Relaxed structures from a DFT study of Ru(tmm)(CO)2 adsorbed on Ru(0001) precovered with 9.8 O per nm²

They can include metastable forms and reference structures, such as a clean host or a free molecule. Learned potentials proposed many of the starting structures, and made any amorphous part.

A slab (C6H6O12Ru65), relaxed in rev-vdW-DF2 with the first 32 atoms held:
89
Lattice="10.8425 0 0 -5.4212 9.3898 0 0 0 25" pbc="T T F"
Ru 0 1.565 6
Ru 2.711 1.565 6
Ru 5.421 1.565 6
Ru 8.132 1.565 6
Ru -1.355 3.912 6
Ru 1.355 3.912 6
Ru 4.066 3.912 6
Ru 6.777 3.912 6
Ru -2.711 6.26 6
Ru 0 6.26 6
Ru 2.711 6.26 6
Ru 5.421 6.26 6
Ru -4.066 8.607 6
Ru -1.355 8.607 6
Ru 1.355 8.607 6
Ru 4.066 8.607 6
Ru 1.355 0.783 8.138
Ru 4.066 0.783 8.138
Ru 6.777 0.783 8.138
Ru 9.487 0.783 8.138
Ru 0 3.13 8.138
Ru 2.711 3.13 8.138
Ru 5.421 3.13 8.138
Ru 8.132 3.13 8.138
Ru -1.355 5.477 8.138
Ru 1.355 5.477 8.138
Ru 4.066 5.477 8.138
Ru 6.777 5.477 8.138
Ru -2.711 7.825 8.138
Ru 0 7.825 8.138
Ru 2.711 7.825 8.138
Ru 5.421 7.825 8.138
Ru 5.423 1.557 10.243
Ru 1.347 3.929 10.238
Ru 6.784 3.915 10.243
Ru 2.692 6.258 10.238
Ru -4.072 8.611 10.235
Ru -0.008 1.565 10.273
Ru 2.712 1.553 10.259
Ru 8.142 1.559 10.259
Ru -1.353 3.907 10.286
Ru 4.064 3.913 10.336
Ru -2.72 6.266 10.282
Ru 0.012 6.253 10.268
Ru 5.432 6.265 10.259
Ru -1.365 8.613 10.282
Ru 1.361 8.608 10.286
Ru 4.061 8.614 10.273
Ru 4.098 0.775 12.403
Ru 6.76 0.752 12.413
Ru 2.737 3.137 12.412
Ru 5.407 3.138 12.439
Ru -0.009 3.154 12.401
Ru 8.15 3.159 12.413
Ru -1.342 5.507 12.415
Ru 1.344 5.484 12.396
Ru 4.074 5.451 12.412
Ru 6.799 5.454 12.403
Ru -2.656 7.793 12.415
Ru -0.019 7.799 12.415
Ru 2.685 7.82 12.401
Ru 1.379 0.77 12.472
Ru 9.468 0.793 12.471
Ru 5.444 7.81 12.472
O 8.101 1.583 13.646
O 1.351 3.945 13.638
O 2.68 6.248 13.638
O 5.42 1.517 13.67
O -0.016 1.618 13.661
O 2.784 1.574 13.658
O 6.818 3.938 13.67
O 5.45 6.192 13.658
O -3.976 8.556 13.67
O 4.012 8.595 13.661
C -1.197 5.113 14.61
C 0.395 7.87 14.61
Ru -1.396 7.066 14.656
O -1.142 4.132 15.249
O 1.272 8.313 15.249
H -4.066 7.186 15.579
H -2.835 9.319 15.579
C -3.178 6.702 15.986
C -1.972 8.791 15.985
H 4.306 0.013 16.273
H 7.564 5.654 16.273
C -2.149 7.501 16.577
C -0.943 6.805 16.877
H -0.983 5.757 17.174
H -0.056 7.364 17.174

A slab (C6H6O12Ru65), relaxed in rev-vdW-DF2 with the first 32 atoms held:
89
Lattice="10.8425 0 0 -5.4212 9.3898 0 0 0 25" pbc="T T F"
Ru 0 1.565 6
Ru 2.711 1.565 6
Ru 5.421 1.565 6
Ru 8.132 1.565 6
Ru -1.355 3.912 6
Ru 1.355 3.912 6
Ru 4.066 3.912 6
Ru 6.777 3.912 6
Ru -2.711 6.26 6
Ru 0 6.26 6
Ru 2.711 6.26 6
Ru 5.421 6.26 6
Ru -4.066 8.607 6
Ru -1.355 8.607 6
Ru 1.355 8.607 6
Ru 4.066 8.607 6
Ru 1.355 0.783 8.138
Ru 4.066 0.783 8.138
Ru 6.777 0.783 8.138
Ru 9.487 0.783 8.138
Ru 0 3.13 8.138
Ru 2.711 3.13 8.138
Ru 5.421 3.13 8.138
Ru 8.132 3.13 8.138
Ru -1.355 5.477 8.138
Ru 1.355 5.477 8.138
Ru 4.066 5.477 8.138
Ru 6.777 5.477 8.138
Ru -2.711 7.825 8.138
Ru 0 7.825 8.138
Ru 2.711 7.825 8.138
Ru 5.421 7.825 8.138
Ru 0.014 1.561 10.249
Ru 2.694 1.56 10.257
Ru 5.425 1.561 10.264
Ru 8.123 1.563 10.259
Ru -1.358 3.92 10.259
Ru 1.35 3.91 10.278
Ru 4.06 3.917 10.262
Ru 6.771 3.912 10.303
Ru -2.706 6.258 10.261
Ru -0.007 6.257 10.268
Ru 2.714 6.262 10.255
Ru 5.413 6.259 10.258
Ru -4.065 8.624 10.252
Ru -1.366 8.608 10.279
Ru 1.36 8.609 10.259
Ru 4.067 8.612 10.252
Ru 2.706 7.818 12.319
Ru 4.094 0.746 12.4
Ru 6.777 0.716 12.42
Ru 9.473 0.741 12.399
Ru 0.014 3.154 12.395
Ru 2.692 3.173 12.404
Ru -1.313 5.501 12.406
Ru 1.352 5.499 12.406
Ru 4.007 5.51 12.425
Ru -2.676 7.819 12.395
Ru 0.019 7.811 12.405
Ru 5.371 7.83 12.402
Ru 1.348 0.784 12.453
Ru 5.421 3.128 12.526
Ru 8.127 3.131 12.506
Ru 6.777 5.472 12.51
O -0.021 1.569 13.641
O 2.737 1.576 13.616
O -4.067 8.581 13.627
O 5.429 1.435 13.684
O 8.136 1.449 13.661
O 6.777 3.911 13.741
O -1.257 3.969 13.663
O 3.961 3.98 13.686
O -2.608 6.312 13.668
O 5.324 6.316 13.666
C 1.272 5.196 14.609
Ru 1.532 7.144 14.607
C -0.284 7.896 14.607
O 1.199 4.227 15.263
O -1.159 8.318 15.262
H 8.449 0.023 15.449
H 4.245 7.296 15.45
C 3.366 6.814 15.878
C 2.168 8.896 15.877
H 6.745 0.134 16.167
H 3.483 5.769 16.17
C 2.356 7.619 16.491
C 1.164 6.934 16.854
H 1.214 5.892 17.169
H 0.288 7.501 17.167

A slab (C6H6O12Ru65), relaxed in rev-vdW-DF2 with the first 32 atoms held:
89
Lattice="10.8425 0 0 -5.4212 9.3898 0 0 0 25" pbc="T T F"
Ru 0 1.565 6
Ru 2.711 1.565 6
Ru 5.421 1.565 6
Ru 8.132 1.565 6
Ru -1.355 3.912 6
Ru 1.355 3.912 6
Ru 4.066 3.912 6
Ru 6.777 3.912 6
Ru -2.711 6.26 6
Ru 0 6.26 6
Ru 2.711 6.26 6
Ru 5.421 6.26 6
Ru -4.066 8.607 6
Ru -1.355 8.607 6
Ru 1.355 8.607 6
Ru 4.066 8.607 6
Ru 1.355 0.783 8.138
Ru 4.066 0.783 8.138
Ru 6.777 0.783 8.138
Ru 9.487 0.783 8.138
Ru 0 3.13 8.138
Ru 2.711 3.13 8.138
Ru 5.421 3.13 8.138
Ru 8.132 3.13 8.138
Ru -1.355 5.477 8.138
Ru 1.355 5.477 8.138
Ru 4.066 5.477 8.138
Ru 6.777 5.477 8.138
Ru -2.711 7.825 8.138
Ru 0 7.825 8.138
Ru 2.711 7.825 8.138
Ru 5.421 7.825 8.138
Ru 8.133 1.55 10.241
Ru -4.069 8.617 10.217
Ru -0.003 1.565 10.255
Ru 2.706 1.561 10.278
Ru 5.426 1.562 10.26
Ru -1.355 3.905 10.287
Ru 1.352 3.926 10.251
Ru 4.064 3.916 10.304
Ru 6.775 3.915 10.256
Ru -2.719 6.27 10.282
Ru 0.006 6.256 10.265
Ru 2.702 6.258 10.253
Ru 5.426 6.255 10.256
Ru -1.372 8.611 10.276
Ru 1.355 8.618 10.265
Ru 4.06 8.619 10.288
Ru 2.694 7.859 12.343
Ru 4.099 0.749 12.407
Ru 6.781 0.727 12.408
Ru 9.462 0.75 12.411
Ru 1.356 0.766 12.445
Ru -0.007 3.176 12.388
Ru 8.145 3.158 12.404
Ru -1.349 5.501 12.411
Ru 1.309 5.487 12.406
Ru 6.83 5.461 12.415
Ru -2.666 7.798 12.404
Ru -0.031 7.805 12.399
Ru 5.424 7.835 12.386
Ru 2.709 3.142 12.501
Ru 5.433 3.132 12.523
Ru 4.068 5.499 12.475
O 8.138 1.523 13.638
O -0.057 1.577 13.627
O 5.466 6.305 13.64
O 2.644 6.389 13.629
O -4.049 8.557 13.63
O 5.446 1.438 13.684
O 2.747 1.502 13.655
O 4.059 3.938 13.714
O 1.273 3.971 13.691
O 6.888 3.958 13.709
C -1.213 5.134 14.629
C 0.378 7.874 14.608
Ru -1.411 7.085 14.651
O 1.27 8.318 15.226
O -1.171 4.154 15.266
H -4.093 7.203 15.547
H -2.874 9.339 15.536
C -3.207 6.726 15.966
C -2.011 8.82 15.954
H 4.261 0.051 16.241
H 7.536 5.681 16.263
C -2.187 7.536 16.558
C -0.979 6.849 16.876
H -1.016 5.805 17.184
H -0.099 7.418 17.176
